Relaxed structures: Fm-3m NbC(100) on P6/mmm YSi2(10-10)

8 cells of NbC(100) on 5 of YSi2(10-10), with [010] along [1-21-6]; the film is strained by +1.6% and −0.7% in the plane and +0.1% along its normal. The learned potential PET-MAD placed the film on the substrate, for up to three pairs of terminations. DFT then relaxed up to 6 Å on each side of the interface, with the rest of the substrate held and the rest of the film rigid, and the same atoms of each slab alone.

The interface (48 C, 48 Nb, 40 Si and 20 Y atoms), relaxed in r2SCAN+rVV10:
156
Lattice="-7.9507 4.0667 0 -3.9753 -8.1334 0 0 0 40.32" pbc="T T F"
Si -9.938 -4.069 7.146
Si -5.963 -4.069 7.146
Si -1.988 -4.069 7.146
Si -5.963 -0.002 7.146
Si -1.988 -0.002 7.146
Y -7.95 -6.099 8.231
Y -3.975 -6.099 8.231
Y -7.95 -2.033 8.231
Y -3.975 -2.033 8.231
Y -7.95 2.034 8.231
Si -9.937 -4.069 9.423
Si -5.961 -4.069 9.423
Si -9.937 -0.002 9.423
Si -5.961 -0.002 9.423
Si -1.986 -0.002 9.423
Si -5.962 -6.104 10.624
Si -9.937 -2.037 10.624
Si -5.962 -2.037 10.624
Si -1.987 -2.037 10.624
Si -5.962 2.03 10.624
Y -7.952 -4.068 11.826
Y -3.976 -4.068 11.826
Y -7.952 -0.001 11.826
Y -3.976 -0.001 11.826
Y -0.001 -0.001 11.826
Si -5.963 -6.1 12.941
Si -9.938 -2.033 12.941
Si -5.963 -2.033 12.941
Si -1.988 -2.033 12.941
Si -5.963 2.033 12.941
Si -9.938 -4.067 14.115
Si -5.963 -4.067 14.115
Si -1.988 -4.067 14.115
Si -5.963 0 14.115
Si -1.988 0 14.115
Y -7.949 -6.099 15.231
Y -3.946 -6.078 15.203
Y -7.919 -2.074 15.19
Y -4.002 -1.989 15.191
Y -7.982 2.013 15.204
Si -1.945 -0.121 16.447
Si -5.793 -3.976 16.47
Si -9.972 -3.925 16.451
Si -6.123 -0.076 16.469
Si -2.115 -2.842 17.319
Si -9.796 -1.222 17.329
Si -5.813 -6.114 17.543
Si -6.105 2.058 17.531
Si -5.957 -2.024 17.888
Y -7.927 -4.267 18.41
Y -3.986 0.213 18.418
Y -3.97 -8.124 18.688
Y -8.009 0.344 19.248
Y -3.885 -4.391 19.251
Si -2.235 -1.83 19.445
Si -9.669 -2.23 19.451
Si -6.181 -6.061 20.067
Si -5.698 1.972 20.099
Si -7.266 -2.323 20.261
Si -4.611 -1.749 20.267
C -8.388 0.529 21.949
C -6.441 -5.571 22.015
C -3.47 -4.56 21.954
C -10.419 -3.547 22.045
C -1.427 -0.498 22.039
C -5.413 1.544 22.032
Nb -4.425 -6.645 22.148
Nb -8.477 -4.549 22.143
C -7.431 -2.542 22.114
Nb -2.356 -2.542 22.095
Nb -9.492 -1.508 22.064
C -4.418 -1.507 22.114
Nb -6.465 -0.41 22.137
Nb -3.37 0.51 22.101
Nb -5.386 -3.626 22.196
Nb -7.434 2.62 22.182
C -4.435 -6.596 24.285
Nb -6.457 -5.668 24.28
Nb -3.38 -4.56 24.283
C -8.409 -4.549 24.266
C -5.42 -3.552 24.276
Nb -10.36 -3.438 24.312
Nb -7.474 -2.491 24.275
C -2.445 -2.526 24.279
C -9.405 -1.507 24.276
Nb -4.406 -1.427 24.269
C -6.43 -0.481 24.266
Nb -1.52 -0.49 24.315
Nb -8.447 0.424 24.274
C -3.441 0.512 24.258
Nb -5.359 1.523 24.277
C -7.414 2.562 24.29
Nb -4.427 -6.57 26.486
C -6.419 -5.57 26.523
Nb -8.42 -4.59 26.47
C -3.445 -4.56 26.522
Nb -5.435 -3.557 26.458
C -10.397 -3.547 26.533
C -7.415 -2.53 26.525
Nb -2.45 -2.544 26.476
Nb -9.393 -1.499 26.505
C -4.431 -1.514 26.524
Nb -6.413 -0.462 26.487
C -1.445 -0.495 26.534
C -8.404 0.53 26.518
Nb -3.429 0.54 26.494
C -5.43 1.536 26.523
Nb -7.423 2.541 26.463
C -4.433 -6.593 28.764
Nb -6.42 -5.577 28.764
C -8.408 -4.56 28.764
Nb -3.439 -4.56 28.764
Nb -10.396 -3.543 28.764
C -5.426 -3.543 28.764
Nb -7.414 -2.527 28.764
C -2.445 -2.527 28.764
C -9.402 -1.51 28.764
Nb -4.433 -1.51 28.764
C -6.42 -0.493 28.764
Nb -1.451 -0.493 28.764
Nb -8.408 0.523 28.764
C -3.439 0.523 28.764
Nb -5.426 1.54 28.764
C -7.414 2.557 28.764
Nb -4.431 -6.592 30.961
C -6.418 -5.576 31.015
Nb -8.406 -4.559 30.961
C -3.436 -4.56 31.015
C -10.393 -3.543 31.015
Nb -5.424 -3.542 30.961
C -7.411 -2.526 31.015
Nb -2.443 -2.525 30.961
Nb -9.4 -1.509 30.961
C -4.43 -1.509 31.015
Nb -6.418 -0.492 30.961
C -1.448 -0.493 31.015
C -8.405 0.524 31.015
Nb -3.437 0.525 30.961
C -5.424 1.541 31.015
Nb -7.412 2.558 30.961
Nb -6.416 -5.572 33.076
Nb -3.435 -4.556 33.076
Nb -10.392 -3.539 33.076
Nb -7.41 -2.522 33.076
Nb -4.429 -1.506 33.076
Nb -1.447 -0.489 33.076
Nb -8.404 0.528 33.076
Nb -5.422 1.544 33.076
C -4.428 -6.592 33.29
C -8.403 -4.559 33.29
C -5.421 -3.542 33.29
C -2.44 -2.526 33.29
C -9.397 -1.509 33.29
C -6.415 -0.492 33.29
C -3.434 0.524 33.29
C -7.409 2.558 33.29

The strained slab of Fm-3m NbC(100) alone (48 C and 48 Nb atoms), relaxed in r2SCAN+rVV10:
96
Lattice="-7.9507 4.0667 0 -3.9753 -8.1334 0 0 0 25.6" pbc="T T F"
C -6.09 -5.797 7.171
C -3.108 -4.78 7.171
C -10.065 -3.764 7.171
C -7.084 -2.747 7.171
C -4.102 -1.73 7.171
C -1.121 -0.714 7.171
C -8.078 0.303 7.171
C -5.096 1.32 7.171
Nb -4.102 -6.813 7.345
Nb -8.078 -4.779 7.345
Nb -5.096 -3.763 7.345
Nb -2.114 -2.746 7.345
Nb -9.072 -1.73 7.345
Nb -6.09 -0.713 7.344
Nb -3.108 0.304 7.345
Nb -7.084 2.337 7.345
C -4.102 -6.813 9.416
C -8.078 -4.78 9.416
C -5.096 -3.763 9.416
C -2.115 -2.747 9.417
C -9.072 -1.73 9.416
C -6.09 -0.713 9.416
C -3.108 0.304 9.416
C -7.084 2.337 9.416
Nb -6.089 -5.797 9.475
Nb -3.109 -4.781 9.475
Nb -10.067 -3.763 9.475
Nb -7.083 -2.744 9.475
Nb -4.104 -1.73 9.475
Nb -1.12 -0.712 9.475
Nb -8.077 0.303 9.475
Nb -5.097 1.318 9.475
Nb -4.103 -6.816 11.642
Nb -8.079 -4.783 11.642
Nb -5.096 -3.76 11.642
Nb -2.115 -2.75 11.642
Nb -9.07 -1.727 11.642
Nb -6.091 -0.716 11.642
Nb -3.107 0.307 11.642
Nb -7.083 2.34 11.642
C -6.091 -5.798 11.695
C -3.108 -4.779 11.695
C -10.066 -3.764 11.695
C -7.083 -2.746 11.695
C -4.103 -1.731 11.695
C -1.12 -0.713 11.695
C -8.078 0.302 11.695
C -5.095 1.321 11.695
C -4.102 -6.813 13.927
Nb -6.09 -5.797 13.927
C -8.078 -4.78 13.927
Nb -3.108 -4.78 13.927
Nb -10.065 -3.763 13.927
C -5.096 -3.763 13.927
Nb -7.084 -2.747 13.927
C -2.115 -2.747 13.927
C -9.072 -1.73 13.927
Nb -4.102 -1.73 13.927
C -6.09 -0.713 13.927
Nb -1.121 -0.713 13.927
Nb -8.078 0.303 13.927
C -3.108 0.303 13.927
Nb -5.096 1.32 13.927
C -7.084 2.337 13.927
Nb -4.1 -6.812 16.123
Nb -8.075 -4.779 16.123
Nb -5.094 -3.762 16.123
Nb -2.112 -2.745 16.123
Nb -9.069 -1.729 16.123
Nb -6.088 -0.712 16.123
Nb -3.106 0.305 16.123
Nb -7.082 2.338 16.123
C -6.087 -5.796 16.177
C -3.106 -4.779 16.177
C -10.063 -3.763 16.177
C -7.081 -2.746 16.177
C -4.1 -1.729 16.177
C -1.118 -0.713 16.177
C -8.075 0.304 16.177
C -5.093 1.321 16.177
Nb -6.086 -5.792 18.238
Nb -3.105 -4.776 18.238
Nb -10.061 -3.759 18.238
Nb -7.08 -2.742 18.238
Nb -4.098 -1.725 18.238
Nb -1.117 -0.709 18.238
Nb -8.074 0.308 18.238
Nb -5.092 1.325 18.238
C -4.097 -6.812 18.452
C -8.072 -4.779 18.452
C -5.091 -3.762 18.452
C -2.11 -2.746 18.452
C -9.066 -1.729 18.452
C -6.085 -0.712 18.452
C -3.103 0.304 18.452
C -7.079 2.338 18.452
